Relaxed surfaces of Mn2SNaN (P4mm)

Miller indices refer to the conventional cell with roughly a = 3.9 Å, c = 5.5 Å. A slab's termination, or an adsorbate's site, needn't be the most stable one. Unless it was free, the lattice is the bulk crystal's, which may come from another functional.

A (001) slab (8 Mn, 4 N, 4 Na and 4 S atoms, net moment 0.2 μB), relaxed in r2SCAN with the first 4 atoms held:
20
Lattice="5.4462 0 0 0 5.4462 0 0 0 26.2613" pbc="T T F"
Na 0 0 13.131
Na 2.723 2.723 13.131
S 2.723 0 14.299
S 0 2.723 14.299
Na 5.445 0 7.66
S 2.721 0.001 8.64
S 5.445 2.723 8.64
Mn 1.372 1.374 10.182
Mn 4.07 1.375 10.18
Mn 1.372 4.072 10.18
Mn 4.07 4.072 10.179
N 5.444 0 10.765
N 2.722 2.724 10.824
Mn 1.362 1.362 15.618
Mn 4.084 1.361 15.945
Mn 1.362 4.085 15.945
Mn 4.085 4.084 16.352
N 0.067 0.067 16.562
N 2.656 2.656 16.562
Na 1.362 1.362 18.32

A (100) slab (12 Mn, 6 N, 6 Na and 6 S atoms), relaxed in r2SCAN with the first 14 atoms held:
30
Lattice="3.8511 0 0 0 11.4413 0 0 0 26.3732" pbc="T T F"
Mn 0 0.106 11.261
S 1.926 4.2 11.261
Mn 0 5.826 11.261
S 1.926 9.921 11.261
Mn 1.926 0.106 13.187
N 0 0.674 13.187
Na 0 3.032 13.187
Mn 1.926 5.826 13.187
N 0 6.395 13.187
Na 0 8.752 13.187
Mn 0 0.106 15.112
S 1.926 4.2 15.112
Mn 0 5.826 15.112
S 1.926 9.921 15.112
S 1.926 4.521 7.287
Mn 0 5.771 7.565
Na 0 3.011 9.137
Mn 1.926 0.411 9.312
Mn 1.926 5.874 9.346
N 0 0.655 9.388
N 0 6.524 9.359
Na 0 8.871 9.562
Na 0 3.15 16.811
Mn 1.926 0.153 17.027
N 0 0.803 17.014
N 0 6.375 16.986
Mn 1.926 6.132 17.062
Na 0 8.731 17.236
Mn 0 0.05 18.809
S 1.926 10.242 19.086

A (001) slab (4 Mn, 2 N, 2 Na and 2 S atoms), relaxed in r2SCAN with the first 5 atoms held:
10
Lattice="3.8511 0 0 0 3.8511 0 0 0 23.9039" pbc="T T F"
Mn 1.926 0 10.204
Mn 0 1.926 10.204
N 0 0 10.773
Na 0 0 13.131
S 1.926 1.926 14.299
Na 0 0 7.578
S 1.926 1.926 8.479
Mn 1.926 0 15.93
Mn 0 1.926 15.929
N 0 0 16.355

A (103) slab (28 Mn, 14 N, 14 Na and 14 S atoms), relaxed in r2SCAN with the first 28 atoms held:
70
Lattice="3.8511 0 0 0 25.7839 0 0 0 28.4318" pbc="T T F"
N 0 9.74 12.133
N 0 22.632 12.133
Na 0 1.345 12.537
Mn 0 7.762 12.477
Na 0 14.237 12.537
Mn 0 20.654 12.477
S 1.926 3.589 12.729
S 1.926 16.481 12.729
Mn 1.926 6.036 13.332
Mn 1.926 18.928 13.332
N 0 6.289 13.842
N 0 19.181 13.842
Mn 0 4.311 14.186
Na 0 10.786 14.245
Mn 0 17.203 14.186
Na 0 23.678 14.245
S 1.926 0.138 14.438
S 1.926 13.03 14.438
Mn 1.926 2.585 15.041
Mn 1.926 15.477 15.041
N 0 2.838 15.551
N 0 15.73 15.551
Mn 0 0.86 15.895
Mn 0 13.752 15.895
Na 0 7.335 15.954
Na 0 20.227 15.954
S 1.926 9.579 16.147
S 1.926 22.471 16.147
S 1.926 1.029 7.597
Na 0 24.789 7.654
Mn 1.926 3.642 8.473
N 0 3.709 8.83
Mn 0 1.788 8.853
Na 0 8.347 9.286
S 1.926 10.449 9.331
S 1.926 23.324 9.262
Na 0 21.311 9.395
Mn 1.926 0.203 9.935
Mn 1.926 12.982 10.167
N 0 0.299 10.378
Mn 0 11.148 10.612
N 0 13.083 10.558
Mn 0 24.188 10.813
Na 0 4.81 10.859
S 1.926 19.857 10.946
S 1.926 7.023 11.016
Na 0 17.699 11.011
Mn 1.926 9.544 11.649
Mn 1.926 22.451 11.675
Mn 1.926 12.03 16.737
Mn 1.926 24.958 16.833
N 0 25.154 17.185
N 0 12.281 17.274
Na 0 3.892 17.598
Mn 0 10.3 17.563
Na 0 16.83 17.642
Mn 0 23.201 17.594
S 1.926 18.876 17.756
S 1.926 5.876 18.313
Mn 1.926 8.585 18.514
Mn 1.926 21.483 18.485
N 0 21.607 18.798
N 0 8.772 18.871
Mn 0 6.888 19.203
Mn 0 19.711 19.239
Na 0 13.319 19.352
S 1.926 15.126 20.132
Mn 1.926 17.893 20.066
N 0 18.063 20.409
Mn 0 16.239 20.913

A (102) slab (20 Mn, 10 N, 10 Na and 10 S atoms), relaxed in r2SCAN with the first 18 atoms held:
50
Lattice="3.8511 0 0 0 19.1884 0 0 0 25.3101" pbc="T T F"
Mn 0 5.02 11.011
Mn 0 14.614 11.011
S 1.926 0.959 12.002
S 1.926 10.553 12.002
Mn 1.926 3.474 12.16
Na 0 8.31 12.212
Mn 1.926 13.068 12.16
Na 0 17.905 12.212
N 0 3.813 12.616
N 0 13.407 12.616
Mn 0 1.928 13.308
Mn 0 11.522 13.308
S 1.926 7.461 14.299
S 1.926 17.056 14.299
Mn 1.926 0.382 14.456
Na 0 5.219 14.509
Mn 1.926 9.977 14.456
Na 0 14.813 14.509
S 1.926 7.051 7.457
S 1.926 16.645 7.457
Mn 1.926 0.093 7.818
Na 0 4.987 7.752
Mn 1.926 9.688 7.817
Na 0 14.581 7.752
N 0 0.255 8.187
N 0 9.85 8.186
Mn 0 7.974 8.585
Mn 0 17.568 8.585
S 1.926 4.009 9.717
S 1.926 13.603 9.717
Na 0 1.802 9.886
Mn 1.926 6.606 9.892
Na 0 11.396 9.886
Mn 1.926 16.201 9.892
N 0 6.874 10.348
N 0 16.468 10.348
N 0 0.731 14.944
N 0 10.325 14.944
Mn 0 8.438 15.581
Mn 0 18.032 15.581
Na 0 2.199 16.717
Na 0 11.793 16.717
Mn 1.926 6.885 16.782
Mn 1.926 16.48 16.782
S 1.926 4.206 17.132
N 0 7.143 17.12
S 1.926 13.801 17.131
N 0 16.738 17.12
Mn 0 5.376 17.835
Mn 0 14.97 17.835

A (102) slab (20 Mn, 10 N, 10 Na and 10 S atoms), relaxed in r2SCAN with the first 18 atoms held:
50
Lattice="3.8511 0 0 0 19.1884 0 0 0 25.3101" pbc="T T F"
Mn 0 5.02 11.011
Mn 0 14.614 11.011
S 1.926 0.959 12.002
S 1.926 10.553 12.002
Mn 1.926 3.474 12.16
Na 0 8.31 12.212
Mn 1.926 13.068 12.16
Na 0 17.905 12.212
N 0 3.813 12.616
N 0 13.407 12.616
Mn 0 1.928 13.308
Mn 0 11.522 13.308
S 1.926 7.461 14.299
S 1.926 17.056 14.299
Mn 1.926 0.382 14.456
Na 0 5.219 14.509
Mn 1.926 9.977 14.456
Na 0 14.813 14.509
S 1.926 7.085 7.455
S 1.926 16.679 7.455
Mn 1.926 0.093 7.836
Na 0 4.989 7.768
Mn 1.926 9.687 7.836
Na 0 14.583 7.768
N 0 0.249 8.21
N 0 9.843 8.209
Mn 0 7.978 8.602
Mn 0 17.572 8.602
S 1.926 4.017 9.696
S 1.926 13.611 9.696
Na 0 1.788 9.932
Mn 1.926 6.59 9.879
Na 0 11.382 9.932
Mn 1.926 16.185 9.879
N 0 6.873 10.322
N 0 16.467 10.322
N 0 0.734 14.922
N 0 10.328 14.922
Mn 0 8.396 15.526
Mn 0 17.99 15.526
Na 0 2.269 16.678
Na 0 11.864 16.678
S 1.926 4.311 16.971
S 1.926 13.906 16.971
N 0 7.525 17.375
Mn 1.926 7.635 17.422
N 0 17.119 17.375
Mn 1.926 17.229 17.422
Mn 0 5.588 17.608
Mn 0 15.183 17.608
